Relaxed structures from a DFT study of these cases:
- bis(ethylcyclopentadienyl)ruthenium adsorbed on a full inhibitor layer of 1,2-ethanedithiol (bound by ethanedithiol → C2H5S2* + ½ H2; 3.2 per nm²) on bare Ru(0001)
- the reaction Ru(EtCp)2 → C14H17Ru* + H* (by C-H scission; Ru(EtCp)2 = bis(ethylcyclopentadienyl)ruthenium) at a full inhibitor layer of 1,2-ethanedithiol (bound by ethanedithiol → C2H5S2* + ½ H2; 3.2 per nm²) on bare Ru(0001)
- the reaction [C2H4S2]H* + Ru(EtCp)2 → [C2H4S2]Ru(EtCp)* + EtCpH (Ru(EtCp)2 = bis(ethylcyclopentadienyl)ruthenium) at a full inhibitor layer of 1,2-ethanedithiol (bound by ethanedithiol → C2H5S2* + ½ H2; 3.2 per nm²) on bare Ru(0001)
- bis(ethylcyclopentadienyl)ruthenium adsorbed on a full inhibitor layer of 1,2-ethanedithiol (bound by ethanedithiol → C2H5S2* + ½ H2; 3.2 per nm²), less one molecule per cell, on bare Ru(0001)
- the reaction Ru(EtCp)2 → C14H17Ru* + H* (by C-H scission; Ru(EtCp)2 = bis(ethylcyclopentadienyl)ruthenium) at a full inhibitor layer of 1,2-ethanedithiol (bound by ethanedithiol → C2H5S2* + ½ H2; 3.2 per nm²), less one molecule per cell, on bare Ru(0001)

They can include metastable forms and reference structures, such as a clean host or a free molecule. Learned potentials proposed many of the starting structures, and made any amorphous part.

A slab (C8H20Ru100S8), relaxed in r2SCAN+rVV10 with the first 50 atoms held:
136
Lattice="13.485 0 0 -6.7425 11.6784 0 0 0 25" pbc="T T F"
Ru 0 1.557 6
Ru 2.697 1.557 6
Ru 5.394 1.557 6
Ru 8.091 1.557 6
Ru 10.788 1.557 6
Ru -1.349 3.893 6
Ru 1.348 3.893 6
Ru 4.045 3.893 6
Ru 6.742 3.893 6
Ru 9.439 3.893 6
Ru -2.697 6.229 6
Ru 0 6.229 6
Ru 2.697 6.229 6
Ru 5.394 6.229 6
Ru 8.091 6.229 6
Ru -4.046 8.564 6
Ru -1.349 8.564 6
Ru 1.348 8.564 6
Ru 4.045 8.564 6
Ru 6.742 8.564 6
Ru -5.394 10.9 6
Ru -2.697 10.9 6
Ru 0 10.9 6
Ru 2.697 10.9 6
Ru 5.394 10.9 6
Ru 1.348 0.779 8.126
Ru 4.045 0.779 8.126
Ru 6.742 0.779 8.126
Ru 9.439 0.779 8.126
Ru 12.136 0.779 8.126
Ru 0 3.114 8.126
Ru 2.697 3.114 8.126
Ru 5.394 3.114 8.126
Ru 8.091 3.114 8.126
Ru 10.788 3.114 8.126
Ru -1.349 5.45 8.126
Ru 1.348 5.45 8.126
Ru 4.045 5.45 8.126
Ru 6.742 5.45 8.126
Ru 9.439 5.45 8.126
Ru -2.697 7.786 8.126
Ru 0 7.786 8.126
Ru 2.697 7.786 8.126
Ru 5.394 7.786 8.126
Ru 8.091 7.786 8.126
Ru -4.046 10.121 8.126
Ru -1.349 10.121 8.126
Ru 1.348 10.121 8.126
Ru 4.045 10.121 8.126
Ru 6.742 10.121 8.126
Ru 10.788 1.544 10.234
Ru 0 1.566 10.243
Ru 2.686 1.562 10.231
Ru 5.393 1.558 10.23
Ru 8.095 1.559 10.246
Ru -1.338 3.888 10.25
Ru 4.05 3.893 10.246
Ru 0.018 6.221 10.243
Ru 5.392 6.223 10.248
Ru -1.34 8.557 10.241
Ru 1.347 8.554 10.247
Ru 4.036 8.556 10.238
Ru 6.749 8.562 10.23
Ru -2.694 10.903 10.233
Ru -0.005 10.902 10.245
Ru 2.69 10.906 10.249
Ru 1.341 3.898 10.251
Ru 6.742 3.888 10.261
Ru 9.427 3.9 10.254
Ru -2.691 6.233 10.255
Ru 2.697 6.226 10.254
Ru 8.088 6.228 10.264
Ru -4.044 8.561 10.258
Ru -5.397 10.896 10.254
Ru 5.408 10.901 10.264
Ru 1.352 0.797 12.346
Ru 4.062 0.79 12.292
Ru 6.761 0.773 12.321
Ru 9.441 0.803 12.332
Ru 12.154 0.781 12.322
Ru 0.057 3.134 12.291
Ru 5.38 3.131 12.33
Ru 8.093 3.122 12.281
Ru 10.784 3.119 12.291
Ru 2.661 3.158 12.284
Ru -1.312 5.427 12.338
Ru 1.373 5.436 12.307
Ru 4.01 5.452 12.291
Ru 2.703 7.714 12.286
Ru -2.699 7.814 12.287
Ru 5.366 7.765 12.313
Ru 8.095 7.776 12.325
Ru -4.019 10.144 12.326
Ru -1.34 10.058 12.324
Ru 1.358 10.125 12.328
Ru 4.026 10.112 12.318
Ru 6.728 10.133 12.324
Ru 6.736 5.415 12.373
Ru 9.466 5.459 12.366
Ru -0.004 7.778 12.353
S 6.716 8.48 14.037
S 5.379 1.448 14.068
S 10.818 1.451 14.087
S -2.586 5.438 14.226
S 2.67 10.051 14.214
S -4.515 11.469 14.221
S -0.843 8.827 14.303
H -3.281 8.215 14.433
S 6.907 5.187 14.721
H 6.103 4.131 14.997
H 2.597 8.959 15.035
H 10.952 4.38 15.088
H 4.873 6.427 15.131
C -2.39 8.102 15.083
H -5.457 10.951 15.075
H 8.438 0.226 15.379
H 2.795 1.725 15.527
H -1.753 11.237 15.482
C 4.636 0.592 15.553
C 3.133 0.688 15.599
C 5.836 6.377 15.65
C -2.276 6.682 15.575
C 2.584 11.306 15.592
C 10.564 0.481 15.671
C 6.468 7.744 15.731
H 4.73 11.57 15.812
H -2.577 8.771 15.93
H -1.282 6.452 15.965
H 7.447 7.724 16.216
H -3.032 6.478 16.34
H 5.808 8.433 16.264
H 5.062 1.068 16.44
H 2.75 0.243 16.522
H 10.472 1.216 16.473
H 2.435 10.724 16.506
H 5.708 5.957 16.652

A slab (C8H20Ru100S8), relaxed in r2SCAN+rVV10 with the first 50 atoms held:
136
Lattice="13.485 0 0 -6.7425 11.6784 0 0 0 25" pbc="T T F"
Ru 0 1.557 6
Ru 2.697 1.557 6
Ru 5.394 1.557 6
Ru 8.091 1.557 6
Ru 10.788 1.557 6
Ru -1.349 3.893 6
Ru 1.348 3.893 6
Ru 4.045 3.893 6
Ru 6.742 3.893 6
Ru 9.439 3.893 6
Ru -2.697 6.229 6
Ru 0 6.229 6
Ru 2.697 6.229 6
Ru 5.394 6.229 6
Ru 8.091 6.229 6
Ru -4.046 8.564 6
Ru -1.349 8.564 6
Ru 1.348 8.564 6
Ru 4.045 8.564 6
Ru 6.742 8.564 6
Ru -5.394 10.9 6
Ru -2.697 10.9 6
Ru 0 10.9 6
Ru 2.697 10.9 6
Ru 5.394 10.9 6
Ru 1.348 0.779 8.126
Ru 4.045 0.779 8.126
Ru 6.742 0.779 8.126
Ru 9.439 0.779 8.126
Ru 12.136 0.779 8.126
Ru 0 3.114 8.126
Ru 2.697 3.114 8.126
Ru 5.394 3.114 8.126
Ru 8.091 3.114 8.126
Ru 10.788 3.114 8.126
Ru -1.349 5.45 8.126
Ru 1.348 5.45 8.126
Ru 4.045 5.45 8.126
Ru 6.742 5.45 8.126
Ru 9.439 5.45 8.126
Ru -2.697 7.786 8.126
Ru 0 7.786 8.126
Ru 2.697 7.786 8.126
Ru 5.394 7.786 8.126
Ru 8.091 7.786 8.126
Ru -4.046 10.121 8.126
Ru -1.349 10.121 8.126
Ru 1.348 10.121 8.126
Ru 4.045 10.121 8.126
Ru 6.742 10.121 8.126
Ru 10.789 1.544 10.232
Ru 0.002 1.567 10.246
Ru 2.685 1.563 10.23
Ru 5.394 1.559 10.231
Ru 8.093 1.558 10.244
Ru 4.049 3.892 10.246
Ru 9.427 3.894 10.247
Ru -2.699 6.233 10.247
Ru 5.39 6.222 10.247
Ru -1.348 8.548 10.226
Ru 1.354 8.559 10.241
Ru 4.037 8.555 10.238
Ru 6.748 8.562 10.232
Ru -2.698 10.898 10.243
Ru -1.336 3.891 10.259
Ru 1.34 3.896 10.253
Ru 6.74 3.887 10.261
Ru 0.011 6.225 10.255
Ru 2.697 6.228 10.254
Ru 8.082 6.232 10.26
Ru -4.047 8.557 10.261
Ru -5.395 10.9 10.258
Ru 0.002 10.899 10.253
Ru 2.692 10.909 10.25
Ru 5.408 10.901 10.261
Ru 4.062 0.796 12.291
Ru 6.762 0.773 12.325
Ru 9.439 0.805 12.332
Ru 12.154 0.779 12.32
Ru 0.061 3.136 12.296
Ru 5.381 3.131 12.328
Ru 8.093 3.127 12.278
Ru 10.783 3.12 12.291
Ru 2.661 3.157 12.285
Ru 1.376 5.431 12.309
Ru 9.449 5.447 12.334
Ru 4.009 5.451 12.29
Ru 2.699 7.715 12.286
Ru -2.686 7.804 12.326
Ru 0.044 7.76 12.329
Ru 5.376 7.768 12.312
Ru 8.097 7.773 12.328
Ru -4.033 10.144 12.33
Ru -1.333 10.122 12.295
Ru 1.365 10.131 12.33
Ru 4.028 10.112 12.317
Ru 6.727 10.133 12.322
Ru 1.353 0.797 12.352
Ru -1.323 5.424 12.354
Ru 6.732 5.417 12.374
S 6.714 8.481 14.047
S 5.382 1.425 14.088
S 10.82 1.46 14.077
S -1.3 8.482 14.054
S -2.72 5.449 14.232
S 2.677 10.062 14.22
S -4.539 11.448 14.228
S 6.884 5.204 14.725
H 6.106 4.132 15.012
H 10.733 4.391 15.097
H 4.824 6.414 15.1
H 2.66 8.977 15.055
H -5.482 10.931 15.078
H -3.735 7.337 15.294
H 8.445 0.245 15.372
H -1.777 11.126 15.386
C 4.647 0.484 15.529
C 3.147 0.613 15.612
H 2.829 1.659 15.583
C 5.778 6.378 15.636
C -2.859 6.746 15.569
C 2.59 11.327 15.592
C 10.567 0.506 15.671
C -1.631 7.608 15.677
C 6.388 7.754 15.732
H 4.735 11.6 15.819
H -0.73 7.036 15.902
H 5.694 8.44 16.224
H 7.34 7.751 16.269
H 5.103 0.892 16.435
H -1.772 8.389 16.429
H 2.775 0.144 16.528
H 10.47 1.248 16.467
H -3.049 6.191 16.492
H 2.44 10.751 16.51
H 5.639 5.954 16.635

A slab (C22H38Ru101S8), relaxed in r2SCAN+rVV10 with the first 50 atoms held:
169
Lattice="13.485 0 0 -6.7425 11.6784 0 0 0 27.5" pbc="T T F"
Ru 0 1.557 6
Ru 2.697 1.557 6
Ru 5.394 1.557 6
Ru 8.091 1.557 6
Ru 10.788 1.557 6
Ru -1.349 3.893 6
Ru 1.348 3.893 6
Ru 4.045 3.893 6
Ru 6.742 3.893 6
Ru 9.439 3.893 6
Ru -2.697 6.229 6
Ru 0 6.229 6
Ru 2.697 6.229 6
Ru 5.394 6.229 6
Ru 8.091 6.229 6
Ru -4.046 8.564 6
Ru -1.349 8.564 6
Ru 1.348 8.564 6
Ru 4.045 8.564 6
Ru 6.742 8.564 6
Ru -5.394 10.9 6
Ru -2.697 10.9 6
Ru 0 10.9 6
Ru 2.697 10.9 6
Ru 5.394 10.9 6
Ru 1.348 0.779 8.126
Ru 4.045 0.779 8.126
Ru 6.742 0.779 8.126
Ru 9.439 0.779 8.126
Ru 12.136 0.779 8.126
Ru 0 3.114 8.126
Ru 2.697 3.114 8.126
Ru 5.394 3.114 8.126
Ru 8.091 3.114 8.126
Ru 10.788 3.114 8.126
Ru -1.349 5.45 8.126
Ru 1.348 5.45 8.126
Ru 4.045 5.45 8.126
Ru 6.742 5.45 8.126
Ru 9.439 5.45 8.126
Ru -2.697 7.786 8.126
Ru 0 7.786 8.126
Ru 2.697 7.786 8.126
Ru 5.394 7.786 8.126
Ru 8.091 7.786 8.126
Ru -4.046 10.121 8.126
Ru -1.349 10.121 8.126
Ru 1.348 10.121 8.126
Ru 4.045 10.121 8.126
Ru 6.742 10.121 8.126
Ru 10.791 1.545 10.231
Ru 2.686 1.561 10.249
Ru 5.394 1.553 10.23
Ru 8.093 1.555 10.239
Ru 4.046 3.886 10.247
Ru 6.743 3.885 10.249
Ru 9.427 3.888 10.234
Ru -2.701 6.228 10.236
Ru 2.69 6.24 10.238
Ru 5.39 6.221 10.247
Ru 8.074 6.234 10.246
Ru -4.052 8.551 10.241
Ru -1.348 8.552 10.222
Ru 1.353 8.555 10.244
Ru 4.04 8.559 10.24
Ru 6.745 8.564 10.23
Ru -2.695 10.901 10.238
Ru -0.002 10.899 10.249
Ru 2.692 10.905 10.246
Ru 0.006 1.56 10.285
Ru -1.332 3.889 10.268
Ru 1.345 3.913 10.253
Ru 0.011 6.232 10.267
Ru -5.401 10.904 10.264
Ru 5.402 10.901 10.271
Ru 4.071 0.79 12.312
Ru 6.748 0.783 12.327
Ru 9.436 0.806 12.316
Ru 12.15 0.765 12.341
Ru 0.039 3.131 12.329
Ru 2.683 3.134 12.307
Ru 5.403 3.133 12.291
Ru 8.085 3.119 12.269
Ru 10.779 3.118 12.294
Ru -1.371 5.444 12.328
Ru 9.435 5.446 12.299
Ru 4.059 5.464 12.271
Ru 2.715 7.732 12.301
Ru -2.7 7.8 12.299
Ru 5.369 7.758 12.32
Ru 8.089 7.775 12.316
Ru -4.035 10.129 12.295
Ru -1.336 10.119 12.286
Ru 1.358 10.143 12.321
Ru 4.012 10.114 12.328
Ru 6.724 10.134 12.329
Ru 1.361 0.765 12.365
Ru 1.393 5.408 12.413
Ru 6.735 5.408 12.37
Ru 0.014 7.778 12.372
H 1.362 7.019 13.389
S 10.789 1.51 14.069
C 1.479 4.207 14.115
S -1.405 8.502 14.062
S 6.718 8.454 14.051
S 5.369 1.331 14.151
S -2.819 5.49 14.217
S 2.616 10.175 14.238
S -4.403 11.303 14.225
H 3.709 3.959 14.548
S 7.049 5.132 14.69
C 2.686 3.708 14.803
H -0.656 3.955 14.815
C 0.389 3.725 14.962
H 6.312 4.046 15.035
H -5.331 10.685 15.019
H 10.562 4.453 15.111
H -3.948 7.401 15.107
H 2.557 9.145 15.128
H 8.22 0.375 15.18
H 4.992 6.252 15.171
H -1.243 10.875 15.231
C 4.949 0.095 15.508
C -3.105 6.82 15.488
C 2.352 11.5 15.527
C 10.286 0.722 15.696
C 5.967 6.272 15.661
C -1.872 7.658 15.667
C 6.504 7.68 15.734
H 0.824 7.779 15.727
C -3.256 11.483 15.726
H 3.428 7.284 15.764
H -0.178 0.481 15.912
H -1.024 7.035 15.935
C 2.31 2.975 15.973
H 11.162 0.184 16.054
C 0.888 2.979 16.078
Ru 1.677 5.019 16.205
H 7.475 7.728 16.234
H -3.374 10.513 16.217
H 3.004 0.568 16.329
H 5.796 8.32 16.268
H 5.369 0.519 16.425
H 10.056 1.545 16.378
H -3.381 6.296 16.409
H -2.012 8.442 16.416
C 2.721 6.916 16.493
C 1.324 7.177 16.473
H 2.122 10.96 16.452
H 3.005 2.534 16.673
H 5.896 5.848 16.667
C 0.069 0.763 16.939
H -0.981 2.653 17.004
C 0.045 2.284 17.101
H 1.059 0.365 17.168
H 12.845 0.285 17.62
C 2.997 6.044 17.591
C 0.73 6.46 17.558
H -0.313 6.457 17.839
H 3.967 5.663 17.873
H 0.379 2.547 18.109
C 1.76 5.753 18.257
H 2.559 3.145 18.889
H 0.555 4.549 19.511
C 1.568 4.964 19.514
C 2.586 3.85 19.721
H 3.601 4.246 19.789
H 1.608 5.652 20.368
H 2.383 3.304 20.644

A slab (C22H38Ru101S8), relaxed in r2SCAN+rVV10 with the first 50 atoms held:
169
Lattice="13.485 0 0 -6.7425 11.6784 0 0 0 27.5" pbc="T T F"
Ru 0 1.557 6
Ru 2.697 1.557 6
Ru 5.394 1.557 6
Ru 8.091 1.557 6
Ru 10.788 1.557 6
Ru -1.349 3.893 6
Ru 1.348 3.893 6
Ru 4.045 3.893 6
Ru 6.742 3.893 6
Ru 9.439 3.893 6
Ru -2.697 6.229 6
Ru 0 6.229 6
Ru 2.697 6.229 6
Ru 5.394 6.229 6
Ru 8.091 6.229 6
Ru -4.046 8.564 6
Ru -1.349 8.564 6
Ru 1.348 8.564 6
Ru 4.045 8.564 6
Ru 6.742 8.564 6
Ru -5.394 10.9 6
Ru -2.697 10.9 6
Ru 0 10.9 6
Ru 2.697 10.9 6
Ru 5.394 10.9 6
Ru 1.348 0.779 8.126
Ru 4.045 0.779 8.126
Ru 6.742 0.779 8.126
Ru 9.439 0.779 8.126
Ru 12.136 0.779 8.126
Ru 0 3.114 8.126
Ru 2.697 3.114 8.126
Ru 5.394 3.114 8.126
Ru 8.091 3.114 8.126
Ru 10.788 3.114 8.126
Ru -1.349 5.45 8.126
Ru 1.348 5.45 8.126
Ru 4.045 5.45 8.126
Ru 6.742 5.45 8.126
Ru 9.439 5.45 8.126
Ru -2.697 7.786 8.126
Ru 0 7.786 8.126
Ru 2.697 7.786 8.126
Ru 5.394 7.786 8.126
Ru 8.091 7.786 8.126
Ru -4.046 10.121 8.126
Ru -1.349 10.121 8.126
Ru 1.348 10.121 8.126
Ru 4.045 10.121 8.126
Ru 6.742 10.121 8.126
Ru 10.791 1.545 10.231
Ru 2.686 1.561 10.249
Ru 5.394 1.553 10.23
Ru 8.093 1.554 10.239
Ru 4.046 3.887 10.247
Ru 6.743 3.885 10.249
Ru 9.427 3.888 10.234
Ru -2.701 6.228 10.236
Ru 2.69 6.24 10.237
Ru 5.39 6.221 10.246
Ru 8.074 6.235 10.246
Ru -4.052 8.551 10.241
Ru -1.348 8.552 10.222
Ru 1.353 8.555 10.244
Ru 4.04 8.559 10.24
Ru 6.745 8.564 10.23
Ru -2.695 10.901 10.238
Ru -0.002 10.899 10.248
Ru 2.691 10.905 10.246
Ru 0.006 1.56 10.284
Ru -1.332 3.889 10.268
Ru 1.345 3.913 10.253
Ru 0.011 6.232 10.267
Ru -5.402 10.904 10.264
Ru 5.402 10.901 10.271
Ru 4.072 0.791 12.312
Ru 6.747 0.784 12.327
Ru 9.437 0.807 12.317
Ru 12.151 0.765 12.34
Ru 0.04 3.131 12.329
Ru 2.683 3.134 12.309
Ru 5.403 3.133 12.29
Ru 8.086 3.119 12.269
Ru 10.779 3.118 12.293
Ru -1.371 5.443 12.328
Ru 9.435 5.446 12.299
Ru 4.059 5.465 12.271
Ru 2.715 7.733 12.3
Ru -2.7 7.8 12.299
Ru 5.369 7.758 12.32
Ru 8.089 7.775 12.315
Ru -4.034 10.129 12.296
Ru -1.336 10.119 12.286
Ru 1.358 10.143 12.321
Ru 4.012 10.114 12.328
Ru 6.724 10.133 12.328
Ru 1.361 0.765 12.366
Ru 1.393 5.409 12.413
Ru 6.735 5.409 12.369
Ru 0.014 7.777 12.371
H 1.363 7.017 13.388
S 10.792 1.508 14.07
C 1.482 4.214 14.12
S -1.403 8.498 14.063
S 6.717 8.452 14.052
S 5.37 1.327 14.154
S -2.819 5.485 14.217
S 2.616 10.173 14.236
S -4.41 11.3 14.226
H 3.712 3.969 14.549
S 7.05 5.13 14.69
C 2.689 3.72 14.808
H -0.653 3.96 14.82
C 0.393 3.735 14.969
H 6.314 4.044 15.035
H -5.34 10.685 15.02
H 10.561 4.447 15.109
H -3.941 7.398 15.109
H 2.56 9.142 15.125
H 8.23 0.376 15.184
H 4.992 6.248 15.179
H -1.269 10.858 15.213
C 4.941 0.087 15.5
C -3.1 6.814 15.489
C 2.36 11.495 15.528
C 10.3 0.71 15.696
C 5.969 6.269 15.665
C -1.863 7.646 15.666
C 6.505 7.678 15.736
H 0.827 7.795 15.735
C -3.267 11.501 15.725
H 3.434 7.3 15.775
H -0.168 0.497 15.924
H -1.015 7.017 15.923
H 11.176 0.164 16.041
C 2.317 2.991 15.982
C 0.894 2.994 16.088
Ru 1.682 5.034 16.211
H 7.476 7.726 16.235
H -3.399 10.546 16.241
H 3.004 0.609 16.308
H 5.796 8.317 16.27
H 5.374 0.493 16.419
H 10.081 1.528 16.387
H -3.377 6.29 16.409
H -1.995 8.427 16.42
C 2.725 6.931 16.501
C 1.327 7.191 16.479
H 2.129 10.955 16.452
H 3.012 2.555 16.684
H 5.903 5.844 16.67
C 0.077 0.779 16.952
H -0.974 2.668 17.019
C 0.053 2.3 17.113
H 1.068 0.381 17.181
H 12.853 0.301 17.631
C 2.999 6.057 17.598
C 0.732 6.473 17.563
H -0.311 6.47 17.843
H 3.968 5.674 17.879
H 0.39 2.562 18.121
C 1.761 5.765 18.262
H 2.604 3.177 18.9
H 0.56 4.537 19.497
C 1.564 4.972 19.516
C 2.6 3.877 19.736
H 3.605 4.294 19.826
H 1.579 5.659 20.371
H 2.391 3.321 20.651
